Relaxed crystal structures

HgZn4Te5 (R3m), relaxed in HSE06+D3:
{"group": "R3m", "cell": {"a": 4.326, "c": 53.178}, "sites": [["Hg", "3a", 0, 0, 0], ["Zn", "3a", 0, 0, 0.1978], ["Zn", "3a", 0, 0, 0.4008], ["Zn", "3a", 0, 0, 0.5961], ["Zn", "3a", 0, 0, 0.7993], ["Te", "3a", 0, 0, 0.0518], ["Te", "3a", 0, 0, 0.2471], ["Te", "3a", 0, 0, 0.4501], ["Te", "3a", 0, 0, 0.6452], ["Te", "3a", 0, 0, 0.8486]]}

HgZn4Se5 (R3m), relaxed in HSE06+D3:
{"group": "R3m", "cell": {"a": 4.029, "c": 49.719}, "sites": [["Hg", "3a", 0, 0, 0], ["Zn", "3a", 0, 0, 0.1972], ["Zn", "3a", 0, 0, 0.4011], ["Zn", "3a", 0, 0, 0.595], ["Zn", "3a", 0, 0, 0.7991], ["Se", "3a", 0, 0, 0.0521], ["Se", "3a", 0, 0, 0.2461], ["Se", "3a", 0, 0, 0.45], ["Se", "3a", 0, 0, 0.6437], ["Se", "3a", 0, 0, 0.8481]]}

ZnSe (F-43m), relaxed in HSE06+D3:
{"group": "F-43m", "cell": {"a": 5.622}, "sites": [["Zn", "4a", 0, 0, 0], ["Se", "4c", 0.25, 0.25, 0.25]]}
